Relaxed structures from a DFT study of N on O's site in amorphous In-Ga-Zn oxide (In:Ga:Zn = 10:1:1)

They can include metastable forms and reference structures, such as a clean host or a free molecule. Learned potentials proposed many of the starting structures, and made any amorphous part.

A periodic cell (Ga6In60NO104Zn6, charge -1), relaxed in HSE06:
177
Lattice="13.3499 0 0 0 13.3499 0 0 0 13.3499" pbc="T T T"
O 11.001 8.473 0.025
O 3.602 3.49 0.136
O 7.312 3.665 0.102
In 10.344 12.822 0.305
O 9.44 5.88 0.405
O 11.642 11.082 0.39
Zn 0.587 0.509 0.63
In 7.562 1.535 0.619
O 0.36 4.053 0.7
O 6.27 9.792 0.702
In 4.006 1.462 0.94
In 12.159 2.672 1.037
In 2.217 5.001 0.969
O 0.773 9.135 1.038
O 3.979 12.563 1.104
O 1.395 12.195 1.255
O 5.652 5.447 1.429
In 12.78 7.471 1.431
Zn 13.325 10.93 1.534
O 4.207 7.983 1.705
In 10.428 9.546 1.713
O 8.734 10.535 1.722
In 5.725 11.66 1.702
O 7.207 13.154 1.835
O 5.43 2.387 2.233
Ga 9.622 6.191 2.175
O 1.226 6.687 2.248
O 13.2 1.322 2.315
In 6.905 4.158 2.346
In 2.363 8.593 2.286
O 10.209 13.138 2.315
O 9.145 7.934 2.51
In 7.31 9.021 2.467
O 7.969 2.334 2.626
O 10.993 3.349 2.571
O 11.45 6.212 2.596
O 2.86 1.531 2.714
O 3.182 4.904 2.872
O 11.974 8.945 2.965
In 2.818 12.443 3.025
In 4.783 6.454 3.062
In 8.634 12.034 3.16
O 8.601 5.152 3.316
O 12.765 11.748 3.295
O 6.733 10.776 3.412
In 11.842 0.246 3.528
In 6.417 0.985 3.536
O 2.779 10.286 3.482
O 6.529 7.457 3.587
O 4.915 12.74 3.557
In 4.041 3.125 3.669
O 0.668 3.89 3.766
In 9.545 2.717 3.891
In 12.12 4.573 3.863
In 1.227 1.896 3.974
O 5.608 4.614 4.099
O 3.123 7.568 4.131
In 1.697 5.776 4.153
Zn 11.612 7.433 4.265
O 9.876 10.881 4.505
In 11.892 10.5 4.61
O 10.341 0.995 4.811
In 8.075 6.769 4.82
O 7.657 13.056 4.775
O 2.049 13.255 4.824
O 13.025 6.192 4.959
Ga 3.368 9.226 4.965
O 5.37 1.971 5.063
O 12.987 1.17 5.152
In 5.9 11.727 5.168
O 2.786 2.599 5.368
O 10.895 3.763 5.387
O 8.157 2.803 5.497
O 10.106 6.798 5.453
O 4.927 9.941 5.639
O 7.989 8.682 5.689
In 6.306 3.677 5.836
O 12.056 8.752 5.806
Zn 3.915 0.99 6.04
O 2.117 5.443 6.141
In 9.038 0.472 6.323
In 8.999 10.436 6.327
O 7.431 5.439 6.404
O 12.832 11.286 6.376
In 0.685 12.983 6.361
O 4.579 12.62 6.524
N 2.465 9.458 6.581
In 11.89 2.219 6.675
In 9.28 4.059 6.717
Ga 10.761 7.789 6.849
In 6.331 8.929 6.86
In 0.442 9.36 6.859
In 0.196 5.744 6.978
O 4.839 7.508 6.963
O 7.052 10.966 6.982
In 2.9 3.769 7.084
O 10.008 12.05 7.264
O 4.978 4.19 7.414
In 3.503 11.09 7.443
O 9.945 2.119 7.538
O 13.076 3.774 7.509
O 7.595 0.435 7.729
O 12.886 0.707 7.758
O 9.996 9.187 7.754
In 5.842 6.027 7.936
O 0.946 7.479 7.887
O 3.769 1.84 7.974
O 11.778 6.74 7.955
O 1.898 12.353 8.072
In 3.024 7.937 8.193
O 9.389 4.974 8.484
In 11.551 11.418 8.487
O 7.191 8.231 8.713
O 13 9.811 8.724
In 6.668 12.232 8.694
O 2.187 4.548 8.842
O 7.157 3.077 8.864
O 4.652 11.89 9.155
In 3.136 0.227 9.287
In 8.527 1.501 9.284
In 5.139 2.88 9.26
O 2.871 9.807 9.315
In 0.457 3.583 9.503
O 4.277 6.828 9.494
Ga 13.242 0.706 9.569
In 10.804 5.844 9.621
In 8.94 9.241 9.568
O 6.734 5.564 9.733
In 13.089 7.846 9.709
Ga 8.162 4.437 9.78
O 1.563 1.507 9.934
O 12.87 12.309 9.936
In 1.104 10.902 9.963
O 7.794 10.97 9.977
O 10.087 0.399 10.163
O 12.372 2.197 10.198
O 12.627 5.255 10.248
O 7.059 0.309 10.33
O 10.543 10.612 10.261
O 1.56 7.265 10.491
In 6.325 7.469 10.503
O 11.03 7.787 10.516
In 2.897 5.631 10.633
O 4.359 1.266 10.651
Zn 9.217 12.171 10.7
O 9.037 3.047 10.783
O 4.369 3.996 10.916
In 4.108 10.587 10.905
O 9.245 5.615 11.08
O 2.509 12.024 11.104
O 5.635 9.238 11.329
O 0.17 9.51 11.338
O 1.444 4.072 11.382
Ga 5.708 0.245 11.527
In 10.839 1.796 11.519
O 8.273 8.574 11.481
In 2.783 2.504 11.65
In 11.603 9.955 11.933
O 5.518 11.843 12.034
In 7.223 10.49 12.15
In 9.701 7.308 12.248
In 13.032 4.893 12.265
O 5.78 6.624 12.301
In 1.536 8.135 12.402
O 3.167 9.436 12.545
O 8.937 11.704 12.54
In 9.176 4.123 12.649
O 11.256 3.643 12.679
O 2.861 6.32 12.801
In 5.309 4.677 12.874
O 13.218 6.831 12.89
O 2.281 1.02 13.039
O 5.743 1.255 13.038
Zn 2.632 12.287 13.028
O 9.425 1.366 13.135
In 4.809 8.262 13.145
O 12.094 0.851 13.154
